Relaxed structures from a DFT study of the aqueous oxidation of the In-P bond of InCl2(H2O)-PH2 (a cluster model of InP) by H2O2; 3 further explicit waters, multistep oxidation

They can include metastable forms and fragments. Learned potentials proposed many of the starting structures.

The reactants' complex (2 Cl, 12 H, 1 In, 6 O and 1 P atoms, singlet), relaxed in B3LYP-D4 in a continuum of water:
22
pbc="F F F"
O -0.055 0.598 1.331
In 1.801 -0.436 0.723
Cl 0.891 -2.002 -0.985
Cl 1.99 -1.848 2.687
P 3.428 1.264 -0.124
O -2.24 1.429 -1.298
O -0.939 1.866 -0.859
O 0.637 0.806 -2.741
O -2.276 -1.15 -0.579
O -2.023 -1.033 2.208
H -0.451 1.08 0.55
H -2.267 0.468 -1.012
H 4.124 0.296 -0.901
H 4.286 1.122 1.002
H -2.296 -1.173 0.403
H -0.328 1.53 -1.579
H 0.797 -0.095 -2.4
H 1.516 1.216 -2.768
H -1.382 -1.473 -0.798
H -0.767 0.007 1.694
H -2.714 -0.64 2.765
H -1.734 -1.831 2.68

The products' complex (2 Cl, 12 H, 1 In, 6 O and 1 P atoms, singlet), relaxed in B3LYP-D4 in a continuum of water:
22
pbc="F F F"
O -2.363 -0.344 -0.414
In -0.366 -1.057 0.498
Cl -0.445 -3.013 -1.027
Cl -1.396 -2.145 2.476
P 0.61 -0.202 -2.671
O -0.203 0.842 1.457
O 0.617 0.074 -1.178
O 2.418 0.917 1.886
O 1.81 -1.535 1.039
O -1.843 2.254 -0.087
H 1.435 1.047 1.733
H -2.335 0.655 -0.411
H 1.453 -1.25 -3.068
H -0.654 -0.523 -3.188
H -0.601 0.784 2.339
H -1.192 1.866 0.569
H 2.211 -0.688 1.393
H 2.861 1.452 1.21
H 1.04 0.92 -3.395
H 1.918 -2.201 1.736
H -2.497 -0.61 -1.338
H -2.48 2.758 0.442

An intermediate (2 Cl, 12 H, 1 In, 6 O and 1 P atoms, singlet), relaxed in B3LYP-D4 in a continuum of water:
22
pbc="F F F"
O -1.654 1.517 1.585
In -1.459 -0.471 0.397
Cl -0.107 -1.466 2.177
Cl -3.809 -0.936 0.72
P -0.332 0.752 -1.537
O 1.133 0.343 -1.737
O 2.295 0.444 0.773
O 0.778 2.567 1.637
O 1.329 -2.386 -1.59
O -1.208 -2.519 -0.743
H 0.874 3.283 0.991
H -1.962 1.412 2.5
H -1.093 0.548 -2.71
H -0.465 2.146 -1.353
H 1.979 0.374 -0.16
H 1.815 -0.263 1.24
H 1.372 1.841 1.313
H -0.752 1.958 1.641
H 1.366 -1.399 -1.655
H 1.941 -2.616 -0.874
H -0.267 -2.557 -1.086
H -1.776 -2.574 -1.528

An intermediate (2 Cl, 12 H, 1 In, 6 O and 1 P atoms, singlet), relaxed in B3LYP-D4 in a continuum of water:
22
pbc="F F F"
O 1.289 -1.673 -1.27
In -0.571 -0.284 -1.643
Cl -0.507 -0.865 -4.002
Cl -2.598 1.259 -1.636
P 1.018 1.671 -0.966
O 0.682 2.401 0.406
O -1.472 1.614 1.48
O -0.695 -0.921 1.996
O 1.929 -1.154 1.272
O -1.465 -1.682 -0.385
H 2.041 -1.466 -1.849
H 1.611 -1.503 -0.337
H 1.063 2.675 -1.953
H 2.368 1.29 -0.875
H -2.07 1.517 0.714
H -0.197 2.093 0.868
H -1.065 -1.468 2.705
H -1.266 0.683 1.764
H 1.02 -1.038 1.645
H 2.355 -0.287 1.362
H -2.427 -1.565 -0.421
H -1.042 -1.299 1.125

An intermediate (2 Cl, 12 H, 1 In, 6 O and 1 P atoms, singlet), relaxed in B3LYP-D4 in a continuum of water:
22
pbc="F F F"
O -0.708 -1.488 -1.065
In -1.019 0.335 0.289
Cl -3.408 -0.206 0.716
Cl -1.352 1.785 -1.746
P -1.107 2.602 1.772
O 2.346 -1.758 0.305
O 1.211 -2.559 0.69
O -0.198 -0.824 1.875
O 0.087 -0.551 -3.47
O 1.246 0.722 -0.066
H -0.02 -2.048 -0.638
H -0.354 -1.247 -1.963
H -1.154 2.481 3.175
H -2.226 3.423 1.532
H 2.968 -1.872 1.046
H -0.055 3.525 1.612
H 0.644 -1.894 1.261
H -0.907 -1.217 2.406
H -0.23 0.346 -3.251
H 1.049 -0.459 -3.561
H 1.446 1.032 -0.964
H 1.743 -0.127 0.046

An intermediate (2 Cl, 12 H, 1 In, 6 O and 1 P atoms, singlet), relaxed in B3LYP-D4 in a continuum of water:
22
pbc="F F F"
O 1.849 -0.586 -0.682
In -0.061 0.646 -0.922
Cl 1.231 2.638 -1.647
Cl -0.459 -0.438 -3.118
P -2.504 1.823 -1.029
O -0.694 0.617 2.075
O 0.161 1.343 1.148
O 2.602 0.441 1.695
O -1.14 -1.128 0.092
O 0.772 -3.082 -0.201
H 2.291 -0.285 0.159
H 1.607 -1.53 -0.533
H -2.925 2.57 0.088
H -2.681 2.762 -2.064
H -1.14 -0.799 1.02
H 3.244 1.166 1.669
H -1.447 1.223 2.192
H 1.705 0.874 1.604
H -0.548 -1.918 0.07
H -3.618 0.985 -1.232
H 1.083 -3.612 0.55
H 0.672 -3.709 -0.936

A reactant or product on its own (2 Cl, 4 H, 1 In, 2 O and 1 P atoms, singlet), relaxed in B3LYP-D4 in a continuum of water:
10
pbc="F F F"
O 1.02 -1.26 0.6
In 0.935 0.628 -0.569
Cl 2.702 0.406 -2.147
Cl 1.248 2.343 1.06
O -0.932 0.387 -1.37
P -2.351 0.1 -0.618
H 1.617 -1.241 1.369
H 0.147 -1.528 0.943
H -2.013 -0.929 0.32
H -2.373 1.095 0.411
